Relaxed surfaces of S9Cd10P2O4F4 (I-4)

Miller indices refer to the conventional cell with roughly a = 4.2 Å, c = 69.6 Å. A slab's termination, or an adsorbate's site, needn't be the most stable one. Unless it was free, the lattice is the bulk crystal's, which may come from another functional.

A (001) slab (10 Cd, 4 F, 4 O, 2 P and 9 S atoms), relaxed in r2SCAN+rVV10:
29
Lattice="4.164 0 0 0 4.164 0 0 0 47.1912" pbc="T T F"
F 1.228 1.278 7.182
F 2.936 2.886 7.182
P 2.082 2.082 8.176
O 2.972 1.181 8.967
O 1.192 2.983 8.967
Cd 2.082 0 10.573
S 0 0 12.011
Cd 0 2.082 13.467
S 2.082 2.082 14.913
Cd 2.082 0 16.36
S 0 0 17.807
Cd 0 2.082 19.254
S 2.082 2.082 20.702
Cd 2.082 0 22.149
S 0 0 23.596
Cd 0 2.082 25.043
S 2.082 2.082 26.49
Cd 2.082 0 27.937
S 0 0 29.384
Cd 0 2.082 30.831
S 2.082 2.082 32.278
Cd 2.082 0 33.725
S 0 0 35.18
Cd 0 2.082 36.618
O 1.181 1.192 38.224
O 2.983 2.972 38.224
P 2.082 2.082 39.015
F 2.886 1.228 40.009
F 1.278 2.936 40.009

A (001) slab (20 Cd, 8 F, 8 O, 4 P and 18 S atoms), relaxed in r2SCAN+rVV10 with the first 30 atoms held:
58
Lattice="4.164 0 0 0 4.164 0 0 0 81.979" pbc="T T F"
S 0 0 23.596
Cd 0 2.082 25.043
S 2.082 2.082 26.491
Cd 2.082 0 27.938
S 0 0 29.386
Cd 0 2.082 30.834
S 2.082 2.082 32.281
Cd 2.082 0 33.727
S 0 0 35.182
Cd 0 2.082 36.619
O 1.183 1.189 38.222
O 2.981 2.975 38.222
P 2.082 2.082 39.012
F 2.892 1.229 40.001
F 1.272 2.935 40.001
F 0.853 0.81 41.978
F 3.311 3.354 41.978
P 0 0 42.967
O 3.271 0.899 43.757
O 0.893 3.265 43.757
Cd 0 2.082 45.36
S 2.082 2.082 46.797
Cd 2.082 0 48.252
S 0 0 49.698
Cd 0 2.082 51.145
S 2.082 2.082 52.593
Cd 2.082 0 54.041
S 0 0 55.488
Cd 0 2.082 56.936
S 2.082 2.082 58.383
F 1.228 1.278 7.182
F 2.936 2.886 7.182
P 2.082 2.082 8.176
O 2.972 1.181 8.967
O 1.192 2.983 8.967
Cd 2.082 0 10.573
S 0 0 12.011
Cd 0 2.082 13.467
S 2.082 2.082 14.913
Cd 2.082 0 16.36
S 0 0 17.807
Cd 0 2.082 19.254
S 2.082 2.082 20.702
Cd 2.082 0 22.149
Cd 2.082 0 59.83
S 0 0 61.278
Cd 0 2.082 62.725
S 2.082 2.082 64.172
Cd 2.082 0 65.619
S 0 0 67.066
Cd 0 2.082 68.512
S 2.082 2.082 69.968
Cd 2.082 0 71.406
O 0.901 0.89 73.012
O 3.263 3.274 73.012
P 0 0 73.803
F 3.36 0.854 74.797
F 0.804 3.31 74.797
